Relaxed point defects in SiPN3 (Cc)

Each is one defect in a periodic cell, named by the atoms that it adds and removes. Nearby atoms may have rearranged, and its site needn't be the most stable one. Unless it was free, the lattice is the bulk crystal's, which may come from another functional.

B in place of one Si atom (BN48P16Si15, charge -1), loosely relaxed in r2SCAN:
80
Lattice="0 -10.5209 0 -9.121 -5.2604 -0.0638 -0.0166 -5.2604 -9.3543" pbc="T T T"
N -6.571 -13.715 -8.854
N -6.611 -19.071 -8.811
N -1.976 -16.386 -8.802
N -1.975 -11.118 -8.804
N -7.149 -16.475 -8.742
N -2.443 -13.845 -8.701
N -7.101 -11.132 -8.705
N -2.588 -8.583 -8.694
N -4.645 -17.24 -8.373
N -4.578 -11.998 -8.36
N -8.997 -19.971 -8.321
N -0.057 -9.299 -8.308
P -6.115 -17.623 -8.117
P -1.353 -14.954 -8.054
Si -7.606 -14.916 -8.069
P -6.07 -12.258 -8.108
B -7.568 -9.713 -8.058
P -1.521 -9.668 -8.062
Si -3.012 -12.325 -8.026
Si -3.072 -7.024 -8.027
N -6.545 -17.796 -6.51
N -1.933 -15.173 -6.46
N -6.52 -12.525 -6.509
N -1.992 -9.906 -6.465
N -7.165 -9.816 -6.506
N -7.126 -15.069 -6.408
N -2.563 -12.453 -6.356
N -2.605 -7.179 -6.356
N -4.598 -14.359 -6.017
N -0.048 -11.703 -5.984
N -4.637 -9.108 -6.013
N -0.057 -6.524 -5.947
P -6.062 -13.974 -5.776
Si -7.613 -11.333 -5.779
P -6.121 -8.756 -5.819
Si -7.598 -16.62 -5.736
Si -3.027 -14.011 -5.698
P -1.512 -11.351 -5.726
Si -3.079 -8.735 -5.687
P -1.51 -6.109 -5.721
N -6.534 -13.753 -4.175
N -6.567 -8.497 -4.195
N -7.133 -16.473 -4.072
N -7.131 -11.205 -4.09
N -1.978 -11.132 -4.128
N -1.991 -5.87 -4.121
N -2.582 -13.853 -4.023
N -2.583 -8.596 -4.021
N -4.615 -11.936 -3.66
N -4.617 -6.699 -3.673
N -0.051 -9.311 -3.65
N -0.059 -4.054 -3.62
Si -7.603 -14.93 -3.388
P -6.084 -12.305 -3.427
Si -7.606 -9.67 -3.392
P -1.511 -9.684 -3.389
P -6.087 -7.057 -3.435
P -1.523 -4.423 -3.382
Si -3.052 -12.306 -3.344
Si -3.054 -7.05 -3.339
N -6.556 -12.548 -1.827
N -1.967 -9.925 -1.793
N -6.536 -7.273 -1.829
N -1.999 -4.651 -1.787
N -7.148 -15.08 -1.73
N -2.574 -12.455 -1.68
N -7.108 -9.817 -1.731
N -2.565 -7.195 -1.677
N -4.585 -9.089 -1.275
N -0.046 -6.439 -1.317
N -4.634 -3.831 -1.313
N -0.034 -1.226 -1.284
P -6.059 -8.712 -1.08
P -6.109 -14.004 -1.041
Si -7.598 -11.36 -1.048
P -1.497 -11.373 -1.037
Si -3.005 -8.748 -0.979
Si -7.6 -6.076 -0.991
P -1.51 -6.09 -1.049
Si -3.071 -3.477 -0.996

B in place of one Si atom (BN48P16Si15, charge +1), loosely relaxed in r2SCAN:
80
Lattice="0 -10.5209 0 -9.121 -5.2604 -0.0638 -0.0166 -5.2604 -9.3543" pbc="T T T"
N -6.594 -13.7 -8.857
N -6.661 -19.054 -8.814
N -2.002 -16.361 -8.8
N -2.001 -11.091 -8.807
N -7.132 -16.456 -8.746
N -2.394 -13.814 -8.707
N -7.069 -11.11 -8.712
N -2.569 -8.558 -8.696
N -4.654 -17.281 -8.355
N -8.994 -20.035 -8.288
N -4.58 -12.036 -8.347
N -0.06 -9.311 -8.291
P -6.14 -17.612 -8.107
Si -7.606 -14.908 -8.062
P -6.079 -12.268 -8.099
B -7.538 -9.716 -8.053
P -1.53 -9.656 -8.055
P -1.384 -14.958 -8.039
Si -2.998 -12.305 -8.02
Si -3.069 -7.021 -8.017
N -6.568 -17.794 -6.51
N -1.949 -15.162 -6.462
N -6.54 -12.523 -6.513
N -2.008 -9.899 -6.466
N -7.137 -9.818 -6.517
N -7.119 -15.067 -6.407
N -2.56 -12.443 -6.355
N -2.593 -7.172 -6.355
N -4.6 -14.333 -6.01
N -0.055 -11.681 -5.986
N -4.639 -9.069 -6
N -0.061 -6.483 -5.931
P -6.069 -13.97 -5.77
Si -7.608 -11.326 -5.769
P -6.127 -8.737 -5.808
Si -7.605 -16.61 -5.729
Si -3.029 -13.992 -5.688
P -1.52 -11.338 -5.721
Si -3.071 -8.724 -5.679
P -1.522 -6.093 -5.71
N -6.543 -13.742 -4.177
N -6.581 -8.484 -4.198
N -7.13 -16.463 -4.072
N -7.124 -11.194 -4.091
N -1.987 -11.114 -4.129
N -2.005 -5.85 -4.123
N -2.574 -13.832 -4.022
N -2.575 -8.579 -4.02
N -4.619 -6.705 -3.663
N -4.618 -11.939 -3.644
N -0.051 -9.31 -3.641
N -0.061 -4.057 -3.606
Si -7.602 -14.92 -3.39
P -6.089 -12.299 -3.425
Si -7.606 -9.662 -3.39
P -1.514 -9.672 -3.389
P -6.093 -7.047 -3.434
P -1.53 -4.407 -3.377
Si -3.049 -12.288 -3.342
Si -3.053 -7.037 -3.335
N -6.572 -12.546 -1.83
N -1.97 -9.916 -1.794
N -6.546 -7.271 -1.831
N -2.016 -4.64 -1.789
N -7.138 -15.08 -1.736
N -2.568 -12.446 -1.679
N -7.09 -9.814 -1.736
N -2.557 -7.184 -1.679
N -0.05 -6.412 -1.291
N -4.643 -3.812 -1.263
N -4.579 -9.073 -1.231
N -0.037 -1.208 -1.239
P -6.06 -8.705 -1.078
P -6.127 -13.993 -1.044
P -1.508 -11.36 -1.038
Si -7.596 -11.347 -1.05
Si -2.991 -8.732 -0.983
Si -7.589 -6.074 -0.998
P -1.519 -6.071 -1.047
Si -3.068 -3.463 -0.992

B in place of one Si atom (BN48P16Si15, atomic moments summing to 0.7 μB), loosely relaxed in r2SCAN:
80
Lattice="0 -10.5209 0 -9.121 -5.2604 -0.0638 -0.0166 -5.2604 -9.3543" pbc="T T T"
N -6.583 -13.711 -8.856
N -6.65 -19.061 -8.815
N -1.985 -16.381 -8.799
N -1.986 -11.106 -8.808
N -7.141 -16.467 -8.747
N -2.401 -13.825 -8.708
N -7.083 -11.123 -8.713
N -2.579 -8.577 -8.697
N -4.649 -17.27 -8.373
N -4.58 -12.025 -8.36
N -8.995 -20.038 -8.315
N -0.058 -9.302 -8.303
P -6.129 -17.616 -8.113
Si -7.609 -14.916 -8.065
P -6.074 -12.272 -8.103
B -7.539 -9.723 -8.053
P -1.522 -9.665 -8.058
P -1.389 -14.969 -8.045
Si -3.004 -12.309 -8.023
Si -3.073 -7.036 -8.02
N -6.555 -17.797 -6.513
N -1.94 -15.172 -6.462
N -6.529 -12.53 -6.513
N -1.997 -9.907 -6.465
N -7.152 -9.821 -6.513
N -7.126 -15.07 -6.407
N -2.563 -12.451 -6.358
N -2.599 -7.181 -6.356
N -4.599 -14.353 -6.024
N -0.05 -11.704 -5.996
N -4.637 -9.096 -6.018
N -0.056 -6.505 -5.952
P -6.064 -13.979 -5.772
Si -7.609 -11.334 -5.773
P -6.12 -8.748 -5.815
Si -7.603 -16.619 -5.734
Si -3.033 -14.002 -5.693
P -1.512 -11.349 -5.726
Si -3.078 -8.736 -5.683
P -1.512 -6.11 -5.715
N -6.534 -13.753 -4.175
N -6.569 -8.496 -4.198
N -7.135 -16.475 -4.072
N -7.13 -11.204 -4.091
N -1.976 -11.129 -4.13
N -1.992 -5.865 -4.123
N -2.581 -13.849 -4.023
N -2.583 -8.594 -4.02
N -4.614 -11.934 -3.659
N -0.049 -9.309 -3.654
N -4.616 -6.7 -3.675
N -0.059 -4.053 -3.619
Si -7.604 -14.93 -3.394
P -6.082 -12.304 -3.431
Si -7.606 -9.669 -3.393
P -1.508 -9.681 -3.394
P -6.085 -7.056 -3.44
P -1.523 -4.418 -3.381
Si -3.051 -12.3 -3.347
Si -3.053 -7.047 -3.341
N -6.56 -12.549 -1.832
N -1.959 -9.925 -1.794
N -6.532 -7.277 -1.832
N -2.005 -4.649 -1.788
N -7.149 -15.083 -1.734
N -2.574 -12.454 -1.681
N -7.098 -9.817 -1.735
N -2.56 -7.192 -1.681
N -0.045 -6.435 -1.305
N -4.642 -3.831 -1.282
N -0.034 -1.233 -1.256
N -4.576 -9.09 -1.245
Si -7.595 -11.355 -1.054
P -6.054 -8.714 -1.08
P -1.51 -6.084 -1.052
P -6.122 -14 -1.049
P -1.5 -11.376 -1.044
Si -2.992 -8.742 -0.99
Si -7.592 -6.084 -1.005
Si -3.071 -3.476 -0.996
